Relaxed surfaces of GePtS (P213)

Miller indices refer to the conventional cell with roughly a = 5.9 Å. A slab's termination, or an adsorbate's site, needn't be the most stable one. Unless it was free, the lattice is the bulk crystal's, which may come from another functional.

A (100) slab (8 Ge, 8 Pt and 8 S atoms), relaxed in r2SCAN+rVV10:
24
Lattice="5.8805 0 0 0 5.8805 0 0 0 24.3865" pbc="T T F"
S 0.887 4.95 7.1
Pt 3.127 5.551 7.612
Ge 2.288 1.828 7.672
Pt 0.153 2.841 7.895
Ge 5.301 0.516 8.245
S 3.787 3.473 8.327
S 2.179 0.974 10.14
Ge 0.683 3.859 10.114
Pt 5.838 0.215 10.691
Pt 2.934 3.164 10.768
Ge 3.595 5.439 11.313
S 5.187 2.477 11.352
S 0.694 5.417 13.035
Ge 2.285 2.498 13.073
Pt 2.946 0.223 13.619
Pt 0.042 3.155 13.696
S 3.701 3.914 14.246
Ge 5.197 0.919 14.273
S 2.093 0.533 16.059
Ge 0.58 3.456 16.142
Pt 5.728 5.781 16.492
Ge 3.592 4.768 16.714
Pt 2.753 2.61 16.775
S 4.994 2.01 17.287

A (110) slab (12 Ge, 12 Pt and 12 S atoms), relaxed in r2SCAN+rVV10:
36
Lattice="5.8805 0 0 0 8.3163 0 0 0 26.5186" pbc="T T F"
S 0.679 1.178 7.127
S 5.202 5.502 7.89
Pt 2.819 1.86 8.2
Pt 3.023 6.315 8.164
Ge 0.797 7.305 8.238
Ge 5.19 1.997 8.922
Ge 2.245 4.095 8.969
Pt 0.013 4.16 10.013
S 2.259 0.926 10.233
Ge 3.653 7.413 10.198
Pt 5.877 0.021 10.265
S 3.586 4.154 10.983
S 0.672 6.189 11.272
Pt 2.928 2.094 12.234
Ge 0.65 3.058 12.166
Pt 2.928 6.21 12.194
S 5.194 1.17 12.282
Ge 5.197 6.233 13.156
Ge 2.257 0.004 13.363
S 2.254 5.067 14.236
Pt 5.868 0.027 14.324
Pt 5.869 4.143 14.285
Ge 3.59 3.18 14.352
S 3.612 0.049 15.247
S 0.646 2.083 15.535
S 5.199 5.311 16.286
Pt 2.937 6.216 16.253
Ge 0.713 7.141 16.32
Pt 2.953 2.077 16.505
Ge 5.186 2.142 17.549
Ge 2.25 4.24 17.597
Pt 5.76 4.377 18.319
Ge 3.737 7.249 18.281
Pt 0.083 8.238 18.355
S 2.262 0.735 18.629
S 3.619 5.06 19.392

A (201) slab (16 Ge, 16 Pt and 16 S atoms), relaxed in r2SCAN+rVV10:
48
Lattice="5.8805 0 0 0 13.1492 0 0 0 24.2571" pbc="T T F"
Ge 5.79 12.441 7.058
S 5.139 6.97 7.669
Pt 5.554 1.53 7.833
S 0.894 3.548 7.796
Pt 2.982 7.864 7.75
Ge 0.732 8.652 7.804
S 3.341 1.44 8.256
S 2.209 11.543 8.456
Pt 3.039 3.752 8.78
Pt 5.828 10.683 8.829
Ge 3.569 9.785 9.129
Ge 2.284 6.014 9.272
Ge 5.302 4.153 9.573
Ge 0.609 0.944 9.982
Pt 0.032 6.509 10.103
Pt 2.858 0.016 10.174
S 5.132 12.287 10.478
S 0.655 8.874 10.579
S 3.634 6.842 10.977
S 2.232 3.533 11.198
Pt 2.907 9.22 11.435
Pt 5.87 2.673 11.503
Ge 3.59 1.767 11.779
Ge 2.215 11.543 11.896
Ge 5.155 9.496 12.362
Ge 0.649 6.122 12.478
Pt 2.929 5.216 12.755
Pt 5.847 11.819 12.823
S 5.172 4.356 13.059
S 0.694 1.048 13.28
S 3.595 12.165 13.678
S 2.191 8.751 13.779
Pt 5.798 7.874 14.083
Pt 2.972 1.381 14.154
Ge 3.549 6.945 14.275
Ge 2.362 3.736 14.684
Ge 5.225 1.875 14.985
Ge 0.629 11.254 15.128
Pt 2.887 10.356 15.428
Pt 0.099 4.137 15.477
S 5.149 9.496 15.801
S 0.401 6.45 16.001
Pt 2.613 6.359 16.424
Pt 0.041 0.025 16.507
S 3.834 4.342 16.461
Ge 3.672 12.387 16.453
S 2.198 0.919 16.588
Ge 2.85 8.598 17.199

A (311) slab (24 Ge, 24 Pt and 24 S atoms), relaxed in r2SCAN+rVV10 with the first 27 atoms held:
72
Lattice="8.3163 0 0 4.1581 13.7909 0 0 0 24.8582" pbc="T T F"
S 8.316 6.948 10.506
S 7.365 3.474 10.656
S 7.189 10.37 10.656
Ge 10.395 9.514 11.063
S 10.395 11.804 11.468
Ge 9.263 4.047 11.871
Ge 5.29 10.942 11.871
Ge 8.316 0.571 12.028
Pt 4.158 8.778 12.147
Pt 2.075 1.882 12.154
Pt 6.237 1.876 12.15
Pt 8.32 8.777 12.154
S 4.158 3.187 12.279
S 3.031 6.609 12.429
S 7.365 13.504 12.429
Ge 6.237 5.753 12.836
S 6.237 8.043 13.241
Ge 5.105 0.286 13.644
Ge 9.448 7.181 13.644
Ge 8.316 10.601 13.801
Pt 4.162 5.016 13.927
Pt 8.316 5.017 13.92
Pt 6.237 11.906 13.923
Pt 10.392 11.911 13.927
S 4.158 13.217 14.052
S 7.189 2.847 14.202
S 3.206 9.743 14.202
S 6.828 11.641 7.441
Ge 6.302 3.144 7.663
S 7.023 5.496 7.976
Pt 8.403 2.134 8.212
Ge 8.06 8.285 8.53
Ge 8.861 11.356 8.462
Ge 9.018 4.394 8.576
Pt 10.252 9.369 8.603
S 3.947 10.695 8.573
S 7.171 0.175 8.692
Pt 4.225 2.508 8.687
Pt 6.032 9.564 8.721
S 3.077 7.3 8.777
S 2.126 1.578 9.287
Ge 6.276 13.064 9.368
Ge 4.994 7.801 10.015
Ge 5.426 0.871 10.058
Ge 4.161 4.389 10.257
Pt 2.008 5.623 10.285
Pt 4.124 12.502 10.339
Pt 6.246 5.66 10.378
Pt 8.356 12.557 10.46
Ge 2.105 1.931 14.681
S 2.084 4.244 14.963
Ge 5.247 3.383 15.367
Ge 5.178 10.251 15.387
Pt 4.191 1.229 15.734
Pt 8.283 1.276 15.708
Ge 4.183 6.82 15.716
Pt 6.277 8.116 15.654
Pt 10.382 8.161 15.746
S 8.286 9.439 15.825
S 7.437 6.063 16.039
Ge 10.191 12.135 16.351
Pt 7.89 11.522 16.731
S 6.209 0.573 16.88
Ge 5.089 13.272 16.985
Ge 8.365 3.213 17.241
Pt 2.149 4.421 17.232
Pt 6.269 4.423 17.244
Pt 3.947 11.186 17.274
Ge 9.381 6.567 17.354
S 7.269 13.608 17.427
S 4.224 5.566 17.693
S 2.891 9.258 17.739

A (311) slab (24 Ge, 24 Pt and 24 S atoms), relaxed in r2SCAN+rVV10 with the first 27 atoms held:
72
Lattice="8.3163 0 0 4.1581 13.7909 0 0 0 24.8582" pbc="T T F"
S 8.316 6.948 10.506
S 7.365 3.474 10.656
S 7.189 10.37 10.656
Ge 10.395 9.514 11.063
S 10.395 11.804 11.468
Ge 9.263 4.047 11.871
Ge 5.29 10.942 11.871
Ge 8.316 0.571 12.028
Pt 4.158 8.778 12.147
Pt 2.075 1.882 12.154
Pt 6.237 1.876 12.15
Pt 8.32 8.777 12.154
S 4.158 3.187 12.279
S 3.031 6.609 12.429
S 7.365 13.504 12.429
Ge 6.237 5.753 12.836
S 6.237 8.043 13.241
Ge 5.105 0.286 13.644
Ge 9.448 7.181 13.644
Ge 8.316 10.601 13.801
Pt 4.162 5.016 13.927
Pt 8.316 5.017 13.92
Pt 6.237 11.906 13.923
Pt 10.392 11.911 13.927
S 4.158 13.217 14.052
S 7.189 2.847 14.202
S 3.206 9.743 14.202
S 6.846 11.636 7.434
Ge 6.329 3.167 7.776
S 7.008 5.483 7.966
Pt 8.428 2.142 8.231
Ge 8.077 8.286 8.522
Ge 8.881 11.359 8.459
Ge 9.047 4.405 8.568
Pt 10.265 9.373 8.61
S 3.96 10.699 8.566
S 7.186 0.17 8.692
Pt 4.224 2.505 8.696
Pt 6.048 9.569 8.723
S 3.09 7.303 8.777
S 2.143 1.563 9.287
Ge 6.283 13.05 9.362
Ge 5 7.808 10.016
Ge 5.433 0.856 10.061
Ge 4.156 4.4 10.26
Pt 2.009 5.63 10.287
Pt 4.126 12.501 10.336
Pt 6.246 5.664 10.379
Pt 8.36 12.551 10.46
Ge 2.103 1.93 14.683
S 2.086 4.242 14.967
Ge 5.25 3.385 15.363
Ge 5.179 10.252 15.389
Pt 4.192 1.234 15.736
Pt 8.281 1.278 15.708
Ge 4.182 6.817 15.715
Pt 6.274 8.114 15.651
Pt 10.388 8.158 15.742
S 8.287 9.44 15.824
S 7.44 6.059 16.034
Ge 10.188 12.14 16.355
Pt 7.882 11.526 16.72
S 6.205 0.585 16.883
Ge 5.084 13.273 16.984
Pt 2.144 4.42 17.235
Pt 6.268 4.43 17.244
Ge 8.362 3.209 17.253
Pt 3.944 11.185 17.274
Ge 9.383 6.569 17.354
S 7.262 13.609 17.425
S 4.221 5.569 17.693
S 2.927 9.233 17.735

A (301) slab (24 Ge, 24 Pt and 24 S atoms), relaxed in r2SCAN+rVV10:
72
Lattice="5.8805 0 0 0 18.5957 0 0 0 25.2988" pbc="T T F"
S 2.167 17.558 6.933
S 5.053 0.575 7.239
Ge 0.085 5.32 7.376
S 0.998 9.583 7.435
Pt 5.573 7.669 7.809
Pt 0.057 17.121 7.904
Ge 0.79 1.933 8.054
S 3.361 7.498 8.137
Pt 3.188 9.843 8.225
Ge 3.673 16.706 8.316
Pt 2.882 0.854 8.387
S 2.183 4.629 8.907
Ge 2.301 11.963 8.891
Ge 5.364 10.463 9.097
Pt 5.801 3.784 9.358
Pt 0.124 12.863 9.413
S 0.669 15.335 9.376
Ge 3.558 2.824 9.687
Ge 0.559 7.363 10.03
S 3.727 13.365 10.086
Pt 2.808 6.482 10.309
Pt 2.896 15.796 10.349
Ge 2.218 18.195 10.402
S 5.076 5.643 10.763
S 2.158 10.195 10.95
Ge 5.211 16.24 11.099
Pt 5.829 9.323 11.297
Pt 5.879 18.59 11.333
S 0.609 2.323 11.356
Ge 3.566 8.452 11.533
Ge 0.672 12.931 11.837
S 3.601 0.436 12.051
Pt 2.877 2.79 12.128
Pt 2.918 12.066 12.243
Ge 2.184 5.136 12.28
S 5.168 11.269 12.613
S 2.228 15.695 12.686
Ge 5.125 3.232 13.019
Pt 5.858 14.898 13.056
Pt 5.817 5.579 13.171
S 0.661 7.932 13.248
Ge 3.612 14.033 13.462
Ge 0.626 18.512 13.766
S 3.549 6.045 13.943
Pt 2.939 8.374 13.966
Pt 2.888 17.64 14.002
Ge 2.271 10.724 14.2
S 5.099 16.769 14.349
S 2.136 2.725 14.536
Ge 5.158 8.769 14.897
Pt 5.836 11.168 14.95
Pt 5.749 1.886 14.99
S 0.787 13.599 15.213
Ge 3.499 1.005 15.269
Ge 0.618 5.544 15.611
Pt 2.86 4.584 15.941
S 3.609 11.629 15.923
Pt 3.064 14.101 15.886
Ge 2.424 16.501 16.202
S 5.124 3.739 16.392
Ge 5.241 15.001 16.408
Pt 5.822 7.514 16.912
Ge 0.733 10.258 16.983
Pt 0.248 17.12 17.074
S 0.421 0.87 17.162
Ge 3.73 6.435 17.245
Pt 2.997 9.843 17.395
Pt 2.633 0.699 17.49
Ge 3.025 3.048 17.922
S 3.938 17.381 17.864
S 2.113 7.793 18.06
S 5.107 9.406 18.366

A (211) slab (20 Ge, 20 Pt and 20 S atoms), relaxed in r2SCAN+rVV10 with the first 18 atoms held:
60
Lattice="8.3163 0 0 0 10.1853 0 0 0 26.217" pbc="T T F"
Ge 5.29 2.084 11.256
S 7.365 4.704 11.36
Pt 0.004 0.002 11.911
Pt 4.158 0.002 11.905
Ge 0.947 5.479 12.456
S 3.031 8.099 12.56
S 4.158 4.704 13.008
Pt 2.075 3.397 13.112
Pt 6.237 3.391 13.11
Ge 6.237 7.328 13.11
S 6.237 9.653 13.11
Ge 0 2.084 13.216
Ge 1.132 8.874 13.656
S 3.206 1.309 13.761
Pt 0 6.792 14.306
Pt 4.162 6.792 14.312
Ge 5.105 2.084 14.857
S 7.189 4.704 14.961
Ge 1.143 2.241 7.546
Pt 0.062 6.895 7.469
S 2.824 4.204 7.578
S 4.225 1.27 8.095
S 6.33 6.338 8.138
Pt 2.142 0.126 8.357
Pt 6.174 0.071 8.512
Ge 0.006 9.146 8.456
Ge 6.284 4.143 8.723
Ge 1.3 5.351 8.848
S 3.198 8.058 8.808
Pt 0.068 3.337 9.513
Pt 4.16 3.372 9.472
Ge 4.966 8.804 10.028
S 7.219 1.303 10.177
S 0.011 8.125 10.589
Ge 2.092 0.54 10.73
S 2.101 2.854 10.71
Pt 2.102 6.783 10.678
Pt 6.237 6.8 10.68
Ge 4.154 5.483 10.792
S 0.024 1.288 15.399
Ge 2.089 3.932 15.522
S 2.073 6.265 15.517
Pt 6.246 10.168 15.511
Pt 2.108 10.154 15.553
Ge 4.171 8.815 15.777
Ge 5.247 5.437 16.003
S 7.456 8.115 16.178
Pt 0.001 3.414 16.708
Pt 4.175 3.386 16.729
S 3.163 1.302 17.375
Ge 1.112 8.814 17.377
Pt 6.244 6.81 17.705
Ge 6.536 0.653 17.838
Ge 8.271 5.532 17.891
Pt 2.083 6.585 17.904
S 6.208 2.896 18.03
S 4.18 7.889 17.965
Ge 1.455 2.449 18.39
S 2.991 4.408 18.693
Pt 0.283 0.317 18.931

A (211) slab (20 Ge, 20 Pt and 20 S atoms), relaxed in r2SCAN+rVV10 with the first 18 atoms held:
60
Lattice="8.3163 0 0 0 10.1853 0 0 0 26.217" pbc="T T F"
Ge 5.29 2.084 11.256
S 7.365 4.704 11.36
Pt 0.004 0.002 11.911
Pt 4.158 0.002 11.905
Ge 0.947 5.479 12.456
S 3.031 8.099 12.56
S 4.158 4.704 13.008
Pt 2.075 3.397 13.112
Pt 6.237 3.391 13.11
Ge 6.237 7.328 13.11
S 6.237 9.653 13.11
Ge 0 2.084 13.216
Ge 1.132 8.874 13.656
S 3.206 1.309 13.761
Pt 0 6.792 14.306
Pt 4.162 6.792 14.312
Ge 5.105 2.084 14.857
S 7.189 4.704 14.961
Ge 1.147 2.247 7.542
Pt 0.05 6.894 7.461
S 2.826 4.204 7.584
S 4.23 1.27 8.081
S 6.317 6.337 8.142
Pt 2.147 0.128 8.357
Ge 0.009 9.141 8.444
Pt 6.178 0.075 8.516
Ge 6.281 4.145 8.726
Ge 1.295 5.356 8.842
S 3.201 8.067 8.815
Pt 0.068 3.339 9.512
Pt 4.159 3.374 9.474
Ge 4.97 8.807 10.033
S 7.219 1.3 10.179
S 0.013 8.125 10.583
Ge 2.093 0.538 10.728
S 2.099 2.852 10.709
Pt 2.102 6.781 10.677
Pt 6.239 6.803 10.684
Ge 4.153 5.484 10.794
S 0.041 1.288 15.393
Ge 2.091 3.921 15.527
S 2.078 6.251 15.508
Pt 6.255 10.162 15.496
Pt 2.11 10.156 15.551
Ge 4.17 8.817 15.78
Ge 5.252 5.435 16.008
S 7.45 8.101 16.164
Pt 0.006 3.429 16.719
Pt 4.179 3.376 16.733
Ge 1.096 8.785 17.346
S 3.137 1.298 17.404
Pt 6.243 6.805 17.713
Ge 6.685 0.75 17.753
Ge 8.271 5.542 17.924
Pt 2.1 6.587 17.87
S 4.189 7.899 17.963
S 6.206 2.917 18.061
Ge 1.458 2.528 18.442
S 3.017 4.439 18.683
Pt 0.362 0.321 18.892

A (111) slab (16 Ge, 16 Pt and 16 S atoms), relaxed in r2SCAN+rVV10 with the first 20 atoms held:
48
Lattice="8.3163 0 0 4.1581 7.2021 0 0 0 27.0288" pbc="T T F"
Ge 6.237 0.107 11.28
Ge 1.132 1.747 11.28
Ge 5.105 5.348 11.28
S 8.316 4.801 12.059
Pt 0 0 12.587
Pt 4.162 0.002 12.593
Pt 2.079 3.597 12.593
Pt 6.233 3.603 12.593
Ge 4.158 2.401 13.129
S 7.365 1.851 13.9
S 11.347 5.452 13.9
S 6.237 7.101 13.9
Ge 9.263 2.948 14.675
Ge 6.237 4.908 14.675
Ge 9.448 6.549 14.675
S 4.158 2.401 15.454
Pt 2.075 1.202 15.988
Pt 6.237 1.196 15.988
Pt 4.162 4.804 15.988
Pt 8.316 4.801 15.982
S 2.987 0.309 7.07
S 6.555 2.432 7.07
S 2.932 4.461 7.07
Ge 5.092 0.715 8.073
Ge 2.232 2.435 8.073
Ge 5.151 4.052 8.073
S 0 0 8.514
Pt 8.295 2.35 9.147
Pt 6.204 6.045 9.147
Pt 10.449 6.009 9.147
Pt 4.158 2.401 9.508
Ge 8.316 4.801 9.576
S 2.977 0.566 10.579
S 6.338 2.296 10.579
S 3.159 4.341 10.579
Ge 0 0 16.618
S 7.144 3.067 17.287
S 10.404 4.654 17.287
S 7.4 6.683 17.287
Ge 5.128 0.578 18.111
Ge 2.095 2.472 18.111
Ge 5.252 4.152 18.111
S 0 0 18.985
Pt 8.308 2.442 19.213
Pt 6.277 5.988 19.213
Pt 10.364 5.974 19.213
Pt 4.158 2.401 19.305
Ge 8.316 4.801 19.782

A (221) slab (24 Ge, 24 Pt and 24 S atoms), relaxed in r2SCAN+rVV10 with the first 26 atoms held:
72
Lattice="8.3163 0 0 4.1581 12.4744 0 0 0 25.5345" pbc="T T F"
Ge 9.448 4.097 10.584
Ge 6.237 2.518 11.03
S 11.523 11.84 11.116
Pt 2.079 6.233 11.343
Pt 6.233 6.24 11.342
Ge 0.947 0.631 11.564
S 6.237 9.961 11.648
S 3.031 8.375 12.096
Ge 4.158 5.228 12.185
Pt 4.162 2.775 12.322
Pt 8.316 2.771 12.316
S 4.158 0.317 12.462
Ge 9.448 9.641 12.544
Ge 6.237 8.062 12.99
S 7.365 4.91 13.077
Pt 6.233 11.784 13.302
Pt 10.395 11.778 13.303
Ge 9.263 6.176 13.524
S 2.079 3.031 13.608
S 7.189 1.445 14.057
Ge 4.158 10.773 14.145
Pt 4.162 8.319 14.282
Pt 8.316 8.315 14.277
S 4.158 5.861 14.422
Ge 5.29 2.711 14.504
Ge 2.079 1.132 14.951
S 5.862 10.185 6.798
S 2.813 1.356 7.117
Ge 2.244 3.75 7.29
Pt 10.347 7.648 7.677
S 10.935 11.433 7.735
Pt 6.865 8.441 7.898
Ge 4.763 2.111 8.024
Pt 4.367 4.43 8.194
Ge 8.281 6.603 8.348
S 8.205 1.765 8.424
Pt 8.398 4.133 8.422
Ge 4.939 11.122 8.55
S 3.429 6.418 8.97
Ge 10.377 9.614 9.067
Pt 1.91 0.695 9.351
Pt 6.171 0.7 9.37
S 6.281 4.472 9.603
Ge 5.291 7.725 9.572
Ge 8.205 12.11 10.129
S 2.968 2.723 10.216
Pt 8.29 9.667 10.341
Pt 4.144 9.717 10.379
S 8.364 7.223 10.583
S 7.353 10.458 15.051
Pt 6.259 4.843 15.239
Pt 2.093 4.866 15.303
Ge 9.23 11.773 15.445
S 10.407 8.503 15.561
S 7.134 7.034 15.956
Pt 8.247 1.479 16.226
Ge 8.321 3.942 16.166
Pt 4.163 1.401 16.277
S 4.092 11.467 16.449
Ge 5.244 8.308 16.542
Pt 10.354 10.348 17.012
Ge 10.532 6.656 17.061
S 3.101 3.446 17.177
Pt 6.274 10.447 17.175
S 6.143 1.96 17.591
Ge 5.81 4.444 17.616
Ge 1.726 1.707 17.72
Ge 8.35 9.359 17.922
Pt 4.442 6.558 17.971
Pt 8.296 6.955 17.958
S 3.083 0.015 18.194
S 8.09 4.579 18.398

A (311) slab (24 Ge, 24 Pt and 24 S atoms), relaxed in r2SCAN+rVV10 with the first 31 atoms held:
72
Lattice="8.3163 0 0 4.1581 13.7909 0 0 0 24.7083" pbc="T T F"
Pt 2.075 1.882 10.381
Pt 6.237 1.876 10.377
Pt 4.158 8.778 10.374
Pt 8.32 8.777 10.381
S 4.158 3.187 10.506
S 3.031 6.609 10.656
S 7.365 13.504 10.656
Ge 6.237 5.753 11.063
S 6.237 8.043 11.468
Ge 5.105 0.286 11.871
Ge 9.448 7.181 11.871
Ge 8.316 10.601 12.028
Pt 8.316 5.017 12.147
Pt 4.162 5.016 12.154
Pt 6.237 11.906 12.15
Pt 10.392 11.911 12.154
S 4.158 13.217 12.279
S 7.189 2.847 12.429
S 3.206 9.743 12.429
Ge 2.079 1.992 12.836
S 2.079 4.282 13.241
Ge 5.29 3.42 13.644
Ge 5.105 10.315 13.644
Ge 4.158 6.84 13.801
Pt 4.158 1.256 13.92
Pt 8.32 1.255 13.927
Pt 10.395 8.145 13.923
Pt 6.233 8.15 13.927
S 8.316 9.456 14.052
S 7.365 5.982 14.202
S 7.189 12.877 14.202
S 7.362 0.377 7.023
S 2.641 7.874 7.391
S 2.43 1.923 7.898
Ge 6.401 13.5 8.003
Ge 5.689 0.486 8.419
Ge 4.672 7.561 8.41
Ge 3.915 4.486 8.496
Pt 6.104 5.606 8.616
S 8.119 6.952 8.583
Pt 8.416 12.361 8.572
Pt 4.206 12.678 8.636
Pt 1.903 5.812 8.729
S 7.239 3.554 8.815
S 7.218 10.293 8.775
Ge 10.422 9.3 9.324
S 10.459 11.626 9.445
Ge 9.162 4.056 10.019
Ge 5.364 10.951 10.005
Ge 8.331 0.649 10.332
Ge 10.411 11.954 14.681
S 6.244 0.475 14.964
Ge 9.315 6.512 15.413
Ge 5.272 13.437 15.35
Ge 8.347 3.032 15.711
Pt 6.247 4.341 15.675
Pt 2.104 4.363 15.658
Pt 4.213 11.293 15.735
Pt 8.292 11.282 15.741
S 4.177 5.591 15.803
S 3.297 2.292 16.053
Ge 6.112 8.313 16.359
Pt 3.826 7.601 16.796
S 6.205 10.579 16.881
S 3.081 9.69 17.039
Pt 6.307 0.625 17.235
Pt 2.128 0.672 17.265
Ge 5.289 2.801 17.323
Pt 8.203 7.496 17.283
Ge 8.368 13.22 17.262
Ge 9.143 9.696 17.408
S 8.392 1.783 17.701

A (320) slab (28 Ge, 28 Pt and 28 S atoms), relaxed in r2SCAN+rVV10:
84
Lattice="5.8805 0 0 0 21.2024 0 0 0 25.1945" pbc="T T F"
S 5.208 1.095 6.994
S 0.654 5.115 7.058
Ge 5.488 18.623 7.298
Pt 3.019 1.845 7.441
Ge 0.79 2.764 7.714
Ge 2.237 20.719 7.764
S 3.32 11.746 7.922
Pt 5.388 12.476 8.057
Ge 3.845 15.537 8.15
S 2.401 17.334 8.09
Pt 0.169 16.464 8.177
Pt 2.763 5.526 8.27
S 5.078 8.801 8.732
S 0.886 14.135 8.745
Pt 0.014 20.487 8.789
Ge 5.127 5.48 8.979
Pt 2.882 9.724 8.974
Ge 0.577 10.6 9.125
Ge 2.183 7.488 9.64
Ge 3.624 2.454 9.661
Pt 3.042 13.869 9.687
S 3.549 20.252 9.702
Pt 5.857 3.322 9.92
S 2.214 4.226 10.122
S 5.237 17.039 10.34
S 0.658 1.049 10.446
Pt 2.949 17.954 10.465
Pt 5.823 7.284 10.553
Ge 5.319 13.655 10.613
Ge 0.684 18.937 10.596
Ge 3.682 10.488 11.212
Ge 2.311 15.699 11.227
Pt 2.9 0.841 11.338
Pt 0.07 11.398 11.398
S 3.574 7.105 11.509
S 2.329 12.331 11.487
S 0.707 9.131 12.107
S 5.172 3.98 12.153
Pt 0.042 15.502 12.18
Ge 5.168 0.643 12.252
Pt 2.918 4.887 12.318
Ge 0.635 5.836 12.447
Ge 3.575 18.628 12.747
Ge 2.228 2.619 12.943
Pt 5.858 19.577 12.876
Pt 2.982 8.962 13.015
S 2.232 20.485 13.041
S 3.648 15.333 13.087
S 5.269 12.133 13.708
S 0.634 17.359 13.686
Pt 3.01 13.066 13.796
Pt 5.84 2.421 13.857
Ge 5.252 8.765 13.967
Ge 0.742 13.977 13.983
Ge 3.625 5.527 14.599
Ge 2.378 10.809 14.581
Pt 2.883 17.181 14.641
S 3.598 2.213 14.748
Pt 0.009 6.51 14.729
S 2.296 7.425 14.855
S 5.154 20.239 15.072
Pt 2.916 21.143 15.275
Ge 0.684 0.808 15.533
S 0.609 4.213 15.492
Pt 0.102 10.595 15.508
Ge 5.123 16.976 15.554
Ge 3.517 13.864 16.069
Pt 5.822 14.741 16.22
Ge 2.187 18.985 16.215
Pt 2.954 3.977 16.406
S 3.826 10.33 16.449
S 2.137 15.663 16.462
Pt 5.704 18.938 16.924
Pt 3.109 8.001 17.017
Ge 0.905 8.927 17.045
S 5.341 7.13 17.105
Pt 2.448 11.989 17.138
S 0.38 12.718 17.273
Ge 5.177 3.746 17.43
Ge 3.73 0.498 17.48
Pt 0.079 1.417 17.753
Ge 2.548 5.841 17.896
S 3.594 19.349 18.136
S 2.268 2.167 18.201

A (211) slab (20 Ge, 20 Pt and 20 S atoms), relaxed in r2SCAN+rVV10 with the first 24 atoms held:
60
Lattice="8.3163 0 0 0 10.1853 0 0 0 26.8723" pbc="T T F"
Ge 5.29 2.084 11.256
S 7.365 4.704 11.36
Pt 0.004 0.002 11.911
Pt 4.158 0.002 11.905
Ge 0.947 5.479 12.456
S 3.031 8.099 12.56
S 4.158 4.704 13.008
Pt 2.075 3.397 13.112
Pt 6.237 3.391 13.11
Ge 6.237 7.328 13.11
S 6.237 9.653 13.11
Ge 0 2.084 13.216
Ge 1.132 8.874 13.656
S 3.206 1.309 13.761
Pt 0 6.792 14.306
Pt 4.162 6.792 14.312
Ge 5.105 2.084 14.857
S 7.189 4.704 14.961
S 0 1.309 15.409
Pt 6.233 0.002 15.512
Ge 2.079 3.933 15.51
S 2.079 6.258 15.51
Pt 2.079 10.181 15.51
Ge 4.158 8.874 15.617
Pt 8.134 6.78 7.411
Ge 0.173 1.519 7.816
S 4.09 1.3 8.109
S 6.031 6.317 8.115
Pt 6.213 0.156 8.424
Ge 8.22 8.94 8.432
Pt 2.024 10.177 8.391
Ge 6.221 4.163 8.691
Ge 1.245 5.475 8.742
S 3.173 8.116 8.863
Pt 4.148 3.321 9.509
Pt 0.053 3.411 9.479
Ge 5 8.859 9.992
S 7.226 1.324 10.189
S 8.29 8.088 10.606
Ge 2.087 0.54 10.742
S 2.086 2.861 10.654
Pt 2.068 6.773 10.663
Pt 6.193 6.798 10.698
Ge 4.126 5.468 10.79
Ge 5.272 5.503 16.092
S 7.468 8.13 16.145
Pt 4.18 3.396 16.711
Pt 8.29 3.427 16.714
S 3.178 1.31 17.313
Ge 1.135 8.819 17.322
Ge 6.394 0.589 17.823
Pt 6.235 7 17.755
S 4.065 7.967 17.845
Ge 8.207 5.567 17.933
Pt 2.05 6.569 17.876
S 6.188 2.838 18.075
Ge 1.423 2.362 18.339
S 2.933 4.356 18.671
Pt 0.235 0.272 18.968
S 6.717 9.023 19.288

A (301) slab (24 Ge, 24 Pt and 24 S atoms), relaxed in r2SCAN+rVV10:
72
Lattice="5.8805 0 0 0 18.5957 0 0 0 25.2948" pbc="T T F"
Pt 3.542 9.782 7.293
S 4.458 7.663 7.37
Pt 2.92 0.968 7.721
Ge 0.678 1.842 7.672
S 5.107 0.089 7.795
S 2.078 4.753 7.846
Ge 2.283 11.735 8.04
Pt 5.749 3.98 8.312
S 0.762 15.068 8.498
Ge 5.2 10.585 8.624
Pt 0.134 12.799 8.588
Ge 3.524 3.124 8.688
Ge 0.459 7.482 9.008
S 3.682 13.304 9.194
Pt 2.845 6.593 9.268
Pt 2.936 15.571 9.373
Ge 2.242 17.899 9.428
S 5.069 5.715 9.729
S 2.158 10.247 10.128
Ge 5.206 16.08 10.091
Pt 5.874 18.443 10.244
S 0.718 2.176 10.339
Pt 5.798 9.311 10.516
Ge 3.51 8.449 10.766
S 3.598 0.351 11.038
Ge 0.666 12.958 11.043
Pt 2.928 2.756 11.075
Ge 2.175 5.123 11.176
Pt 2.916 12.114 11.434
S 5.159 11.281 11.836
S 2.208 15.731 11.783
Ge 5.192 3.174 11.887
Pt 5.812 5.559 12.108
Pt 5.828 14.915 12.213
S 0.593 7.934 12.399
Ge 0.632 18.433 12.605
Ge 3.572 14.109 12.69
S 3.533 6.013 12.896
Pt 2.888 17.628 13.082
Pt 2.872 8.388 13.187
Ge 2.252 10.773 13.408
S 2.219 2.666 13.459
S 5.149 16.811 13.512
Pt 5.857 1.833 13.861
Ge 5.116 8.824 14.118
Pt 5.868 11.191 14.219
Ge 3.606 0.989 14.252
S 0.658 13.595 14.257
Ge 0.57 5.498 14.529
Pt 2.857 4.636 14.779
S 3.659 11.77 14.955
Pt 2.934 14.1 15.051
S 5.098 3.7 15.167
Ge 2.266 16.462 15.204
S 2.129 8.232 15.565
Ge 5.182 14.644 15.867
Pt 5.877 16.972 15.922
Pt 5.786 7.354 16.027
S 0.742 0.643 16.101
Ge 3.399 6.464 16.287
Ge 0.583 10.823 16.607
Pt 3.074 1.147 16.707
Ge 2.26 3.362 16.671
S 3.703 17.475 16.797
Pt 2.808 9.967 16.983
Ge 5.223 2.212 17.255
S 5.018 9.194 17.449
S 2.167 13.858 17.5
Ge 3.618 12.104 17.623
Pt 5.86 12.979 17.574
S 1.518 6.284 17.925
Pt 0.601 4.165 18.002
